Relaxed structures: I41md NbP(101) on P63mc BeO(11-20)

3 cells of NbP(101) on 3 of BeO(11-20), with [11-1] along [1-101]; the film is strained by +3.8% and −1.1% in the plane and −0.8% along its normal. The learned potential PET-MAD placed the film on the substrate, for up to three pairs of terminations. DFT then relaxed up to 6 Å on each side of the interface, with the rest of the substrate held and the rest of the film rigid, and the same atoms of each slab alone.

The interface (72 Be, 24 Nb, 72 O and 24 P atoms), relaxed in r2SCAN+rVV10:
192
Lattice="4.3662 4.657 0 -8.7324 4.657 0 0 0 43.2" pbc="T T F"
O -3.793 3.904 7.444
O 0.573 3.904 7.444
O -5.976 5.413 7.444
O -1.61 5.413 7.444
O 2.756 5.413 7.444
O -3.793 8.561 7.444
Be -0.107 0.61 7.625
Be -6.658 4.052 7.625
Be -2.291 4.052 7.625
Be 2.075 4.052 7.625
Be -4.474 5.266 7.625
Be -0.107 5.266 7.625
Be -2.18 1.57 8.708
O 0.538 1.551 8.74
Be -4.364 3.09 8.708
O -1.646 3.109 8.739
Be 0.002 3.09 8.708
O 2.72 3.109 8.739
Be -6.546 6.227 8.708
O -3.828 6.208 8.74
Be -2.18 6.227 8.708
O 0.538 6.208 8.74
Be -4.364 7.746 8.708
O -1.646 7.766 8.739
Be -0.004 0.772 10.113
Be -6.554 3.886 10.114
O -3.833 3.877 10.098
Be -2.188 3.886 10.114
O 0.533 3.877 10.098
Be 2.179 3.886 10.114
O -6.017 5.438 10.097
Be -4.371 5.429 10.113
O -1.651 5.438 10.097
Be -0.004 5.429 10.113
O 2.715 5.438 10.097
O -3.833 8.534 10.098
Be -2.183 1.552 11.435
O 0.533 1.552 11.435
Be -4.366 3.105 11.435
O -1.65 3.105 11.435
Be 0 3.105 11.435
O 2.716 3.105 11.435
Be -6.549 6.209 11.435
O -3.833 6.209 11.435
Be -2.183 6.209 11.435
O 0.533 6.209 11.435
Be -4.366 7.762 11.435
O -1.65 7.762 11.435
Be 0 0.776 12.779
Be -6.549 3.881 12.779
O -3.833 3.881 12.779
Be -2.183 3.881 12.779
O 0.533 3.881 12.779
Be 2.183 3.881 12.779
O -6.016 5.433 12.779
Be -4.366 5.433 12.779
O -1.65 5.433 12.779
Be 0 5.433 12.779
O 2.716 5.433 12.779
O -3.833 8.538 12.779
Be -2.183 1.552 14.124
O 0.533 1.552 14.124
Be -4.366 3.105 14.124
O -1.65 3.105 14.124
Be 0 3.105 14.124
O 2.716 3.105 14.124
Be -6.549 6.209 14.124
O -3.833 6.209 14.124
Be -2.183 6.209 14.124
O 0.533 6.209 14.124
Be -4.366 7.762 14.124
O -1.65 7.762 14.124
Be 0 0.776 15.468
Be -6.549 3.881 15.468
O -3.833 3.881 15.468
Be -2.183 3.881 15.468
O 0.533 3.881 15.468
Be 2.183 3.881 15.468
O -6.016 5.433 15.468
Be -4.366 5.433 15.468
O -1.65 5.433 15.468
Be 0 5.433 15.468
O 2.716 5.433 15.468
O -3.833 8.538 15.468
Be -2.183 1.552 16.812
O 0.533 1.552 16.812
Be -4.366 3.105 16.812
O -1.65 3.105 16.812
Be 0 3.105 16.812
O 2.716 3.105 16.812
Be -6.549 6.209 16.812
O -3.833 6.209 16.812
Be -2.183 6.209 16.812
O 0.533 6.209 16.812
Be -4.366 7.762 16.812
O -1.65 7.762 16.812
Be 2.182 3.88 18.148
O 2.72 5.436 18.149
Be 0.004 0.777 18.161
Be -6.549 3.878 18.159
O -3.83 3.878 18.152
Be -2.182 3.885 18.162
O 0.531 3.88 18.165
O -6.018 5.428 18.154
Be -4.366 5.433 18.151
O -1.646 5.434 18.162
Be -0.002 5.433 18.161
O -3.831 8.543 18.155
Be -2.183 1.556 19.47
O 0.53 1.555 19.524
Be -4.361 3.106 19.489
O -1.648 3.111 19.514
Be -0.007 3.107 19.504
O 2.71 3.101 19.463
Be -6.548 6.209 19.491
O -3.833 6.211 19.469
Be -2.183 6.213 19.506
O 0.542 6.203 19.503
Be -4.371 7.756 19.486
O -1.646 7.761 19.503
O -3.811 3.913 20.825
O -6.035 5.413 20.845
Be -4.357 5.444 20.849
O 2.729 5.401 20.82
Be -0.005 0.736 20.868
Be 2.187 3.843 20.851
Be -6.569 3.896 20.858
Be -2.17 3.916 20.904
O 0.533 3.879 20.894
O -1.607 5.449 20.876
Be 0.013 5.444 20.894
O -3.838 8.538 20.851
Be -2.208 1.651 21.949
O 2.732 2.987 22.038
Be -4.421 3.105 22.046
Be -0.065 3.003 22.093
O -3.753 6.219 22.058
Be -6.635 6.26 22.081
Be -2.215 6.306 22.134
O 0.636 6.359 22.119
Be -4.449 7.608 22.065
O -1.608 3.06 22.195
O -1.607 7.83 22.165
O 0.507 1.526 22.253
P 1.915 4.527 24.196
P -1.158 5.883 24.193
P -3.953 7.727 24.335
Nb -0.04 0.754 24.387
Nb -3.197 2.217 24.422
Nb -5.938 3.724 24.445
Nb -6.097 7.092 25.348
Nb -0.201 3.989 25.361
Nb -3.226 5.529 25.37
P -1.383 1.898 26.229
P -4.314 3.424 26.294
P -7.187 4.994 26.29
P 1.418 3.616 27.217
P -1.525 5.154 27.198
P -4.43 6.72 27.218
Nb 3.762 4.522 27.638
Nb 0.841 6.056 27.619
Nb -2.071 7.606 27.637
Nb -0.741 3.098 28.451
Nb -3.65 4.653 28.464
Nb -6.564 6.207 28.462
P -1.853 1.033 29.508
P -4.763 2.586 29.508
P -7.674 4.138 29.508
P 0.944 2.748 30.331
P -1.967 4.301 30.331
P -4.878 5.853 30.331
Nb 3.286 3.636 30.804
Nb 0.375 5.188 30.804
Nb -2.535 6.74 30.804
Nb -1.188 2.266 31.643
Nb -4.099 3.819 31.643
Nb -7.009 5.371 31.643
P 2.051 4.825 32.636
P -0.86 6.377 32.636
P -3.771 7.929 32.636
P 0.496 1.915 33.565
P -2.415 3.467 33.565
P -5.326 5.019 33.565
Nb -0.05 4.393 34.016
Nb -2.961 5.945 34.016
Nb -5.871 7.498 34.016
Nb -1.694 1.322 34.652
Nb -4.605 2.874 34.652
Nb -7.516 4.427 34.652
P 1.696 4.146 35.856
P -1.215 5.699 35.856
P -4.126 7.251 35.856

The strained slab of I41md NbP(101) alone (24 Nb and 24 P atoms), relaxed in r2SCAN+rVV10:
48
Lattice="4.3662 4.657 0 -8.7324 4.657 0 0 0 25.6" pbc="T T F"
P 1.876 4.506 6.914
P -1.035 6.058 6.914
P -3.945 7.61 6.914
Nb -0.191 0.65 7.391
Nb -3.102 2.203 7.391
Nb -6.013 3.755 7.391
Nb -0.25 4.028 8.138
Nb -3.161 5.58 8.138
Nb -6.071 7.133 8.138
P -1.371 1.946 9.151
P -4.281 3.499 9.151
P -7.192 5.051 9.151
P 1.42 3.653 10
P -1.491 5.205 10
P -4.402 6.758 10
Nb 3.773 4.557 10.467
Nb 0.862 6.109 10.467
Nb -2.049 7.662 10.467
Nb -0.715 3.157 11.289
Nb -3.626 4.71 11.289
Nb -6.537 6.262 11.289
P -1.827 1.092 12.344
P -4.738 2.644 12.344
P -7.649 4.196 12.344
P 0.969 2.807 13.167
P -1.942 4.359 13.167
P -4.853 5.911 13.167
Nb 3.311 3.694 13.64
Nb 0.401 5.247 13.64
Nb -2.51 6.799 13.64
Nb -1.163 2.325 14.479
Nb -4.073 3.877 14.479
Nb -6.984 5.429 14.479
P 2.076 4.883 15.471
P -0.834 6.436 15.471
P -3.745 7.988 15.471
P 0.521 1.973 16.401
P -2.39 3.525 16.401
P -5.301 5.077 16.401
Nb -0.025 4.451 16.852
Nb -2.935 6.004 16.852
Nb -5.846 7.556 16.852
Nb -1.669 1.381 17.487
Nb -4.58 2.933 17.487
Nb -7.491 4.485 17.487
P 1.721 4.205 18.692
P -1.19 5.757 18.692
P -4.101 7.309 18.692

The interface (72 Be, 24 Nb, 72 O and 24 P atoms), relaxed in r2SCAN+rVV10:
192
Lattice="4.3662 4.657 0 -8.7324 4.657 0 0 0 43.2" pbc="T T F"
O -3.793 3.904 7.393
O 0.573 3.904 7.393
O -5.976 5.413 7.393
O -1.61 5.413 7.393
O 2.756 5.413 7.393
O -3.793 8.561 7.393
Be -0.107 0.61 7.574
Be -6.658 4.052 7.574
Be -2.291 4.052 7.574
Be 2.075 4.052 7.574
Be -4.474 5.266 7.574
Be -0.107 5.266 7.574
Be -2.18 1.57 8.657
O 0.538 1.551 8.689
Be -4.364 3.09 8.656
O -1.646 3.109 8.688
Be 0.002 3.09 8.656
O 2.72 3.109 8.688
Be -6.546 6.227 8.657
O -3.828 6.208 8.689
Be -2.18 6.227 8.657
O 0.538 6.208 8.689
Be -4.364 7.746 8.656
O -1.646 7.766 8.688
O -3.833 3.877 10.046
O 0.533 3.877 10.046
O -6.017 5.438 10.046
O -1.651 5.438 10.046
O 2.715 5.438 10.046
O -3.833 8.534 10.046
Be -0.004 0.772 10.062
Be -6.554 3.886 10.062
Be -2.188 3.886 10.062
Be 2.179 3.886 10.062
Be -4.371 5.429 10.062
Be -0.004 5.429 10.062
Be -2.183 1.552 11.384
O 0.533 1.552 11.384
Be -4.366 3.105 11.384
O -1.65 3.105 11.384
Be 0 3.105 11.384
O 2.716 3.105 11.384
Be -6.549 6.209 11.384
O -3.833 6.209 11.384
Be -2.183 6.209 11.384
O 0.533 6.209 11.384
Be -4.366 7.762 11.384
O -1.65 7.762 11.384
Be 0 0.776 12.728
Be -6.549 3.881 12.728
O -3.833 3.881 12.728
Be -2.183 3.881 12.728
O 0.533 3.881 12.728
Be 2.183 3.881 12.728
O -6.016 5.433 12.728
Be -4.366 5.433 12.728
O -1.65 5.433 12.728
Be 0 5.433 12.728
O 2.716 5.433 12.728
O -3.833 8.538 12.728
Be -2.183 1.552 14.073
O 0.533 1.552 14.073
Be -4.366 3.105 14.073
O -1.65 3.105 14.073
Be 0 3.105 14.073
O 2.716 3.105 14.073
Be -6.549 6.209 14.073
O -3.833 6.209 14.073
Be -2.183 6.209 14.073
O 0.533 6.209 14.073
Be -4.366 7.762 14.073
O -1.65 7.762 14.073
Be 0 0.776 15.417
Be -6.549 3.881 15.417
O -3.833 3.881 15.417
Be -2.183 3.881 15.417
O 0.533 3.881 15.417
Be 2.183 3.881 15.417
O -6.016 5.433 15.417
Be -4.366 5.433 15.417
O -1.65 5.433 15.417
Be 0 5.433 15.417
O 2.716 5.433 15.417
O -3.833 8.538 15.417
Be -2.183 1.552 16.761
O 0.533 1.552 16.761
Be -4.366 3.105 16.761
O -1.65 3.105 16.761
Be 0 3.105 16.761
O 2.716 3.105 16.761
Be -6.549 6.209 16.761
O -3.833 6.209 16.761
Be -2.183 6.209 16.761
O 0.533 6.209 16.761
Be -4.366 7.762 16.761
O -1.65 7.762 16.761
Be -0.002 0.779 18.105
Be -6.549 3.878 18.105
O -3.833 3.881 18.105
Be -2.183 3.883 18.109
O 0.531 3.884 18.106
Be 2.178 3.883 18.1
O -6.016 5.431 18.1
Be -4.366 5.433 18.103
O -1.651 5.434 18.111
Be -0.004 5.436 18.11
O 2.715 5.435 18.105
O -3.832 8.541 18.1
Be -2.189 1.561 19.432
O 0.527 1.554 19.444
Be -4.37 3.102 19.434
Be -0.007 3.109 19.439
O 2.71 3.111 19.433
Be -6.556 6.212 19.421
O -3.838 6.207 19.44
Be -4.372 7.761 19.418
O -1.652 7.764 19.447
O -1.654 3.114 19.453
Be -2.186 6.212 19.451
O 0.529 6.207 19.453
Be -0.005 0.769 20.833
Be -6.555 3.884 20.833
O -3.832 3.884 20.81
O 0.532 3.887 20.818
Be 2.174 3.901 20.816
O -6.021 5.425 20.79
Be -4.371 5.415 20.818
O -1.648 5.442 20.831
O 2.712 5.439 20.811
O -3.837 8.544 20.791
Be -2.177 3.906 20.851
Be -0.004 5.429 20.855
Be -2.288 1.726 21.931
Be -4.487 2.972 21.944
Be -6.667 6.352 21.903
Be -4.474 7.607 21.891
Be -0.09 2.961 21.974
O 2.746 3.061 22.047
Be -2.269 6.332 22.045
O 0.564 1.569 22.1
O -1.605 3.084 22.109
O -3.812 6.237 22.067
O 0.571 6.265 22.113
O -1.631 7.754 22.107
P 1.122 4.037 24.494
P -1.774 5.576 24.453
P -4.645 7.161 24.581
P -4.543 3.887 25.218
P -1.657 2.326 25.296
P -7.48 5.416 25.298
Nb 3.263 4.561 25.706
Nb 0.358 6.091 25.68
Nb -2.521 7.659 25.695
Nb 0.475 2.803 26.469
Nb -2.431 4.368 26.464
Nb -5.353 5.896 26.472
P 1.581 4.901 27.582
P -1.305 6.447 27.579
P -4.222 8.003 27.587
P -1.194 3.193 28.417
P -4.1 4.737 28.412
P -7.016 6.297 28.426
Nb -0.64 0.733 28.888
Nb -3.547 2.286 28.892
Nb -6.455 3.837 28.89
Nb 0.937 3.675 29.716
Nb -1.974 5.228 29.716
Nb -4.885 6.78 29.716
P 2.055 5.751 30.762
P -0.855 7.303 30.762
P -3.766 8.855 30.762
P 2.194 2.529 31.594
P -0.717 4.081 31.594
P -3.628 5.634 31.594
Nb -0.157 1.625 32.025
Nb -3.068 3.178 32.025
Nb -5.979 4.73 32.025
Nb 1.398 4.534 32.945
Nb -1.513 6.086 32.945
Nb -4.423 7.639 32.945
P -1.829 1.994 33.822
P -4.739 3.546 33.822
P -7.65 5.099 33.822
P 2.624 3.331 34.948
P -0.287 4.883 34.948
P -3.198 6.435 34.948
Nb 0.241 2.366 35.148
Nb -2.669 3.918 35.148
Nb -5.58 5.47 35.148
Nb 1.961 5.598 35.857
Nb -0.949 7.15 35.857
Nb -3.86 8.703 35.857

The strained slab of I41md NbP(101) alone (24 Nb and 24 P atoms), relaxed in r2SCAN+rVV10:
48
Lattice="4.3662 4.657 0 -8.7324 4.657 0 0 0 25.6" pbc="T T F"
P 1.089 4.016 7.134
P -1.822 5.569 7.134
P -4.732 7.121 7.134
P -1.709 2.296 7.928
P -4.62 3.848 7.928
P -7.531 5.4 7.928
Nb 3.226 4.52 8.338
Nb 0.315 6.072 8.338
Nb -2.596 7.624 8.338
Nb 0.423 2.787 9.107
Nb -2.488 4.34 9.107
Nb -5.398 5.892 9.107
P 1.544 4.874 10.23
P -1.366 6.426 10.23
P -4.277 7.979 10.23
P -1.241 3.172 11.063
P -4.152 4.725 11.063
P -7.063 6.277 11.063
Nb -0.685 0.714 11.536
Nb -3.596 2.266 11.536
Nb -6.507 3.818 11.536
Nb 0.885 3.652 12.363
Nb -2.026 5.204 12.363
Nb -4.937 6.756 12.363
P 2.004 5.727 13.409
P -0.907 7.279 13.409
P -3.818 8.832 13.409
P 2.142 2.505 14.241
P -0.769 4.058 14.241
P -3.68 5.61 14.241
Nb -0.209 1.602 14.672
Nb -3.12 3.154 14.672
Nb -6.03 4.707 14.672
Nb 1.346 4.51 15.592
Nb -1.565 6.063 15.592
Nb -4.475 7.615 15.592
P -1.88 1.97 16.469
P -4.791 3.523 16.469
P -7.702 5.075 16.469
P 2.572 3.307 17.595
P -0.339 4.859 17.595
P -3.25 6.412 17.595
Nb 0.19 2.342 17.795
Nb -2.721 3.894 17.795
Nb -5.632 5.447 17.795
Nb 1.909 5.574 18.504
Nb -1.001 7.127 18.504
Nb -3.912 8.679 18.504
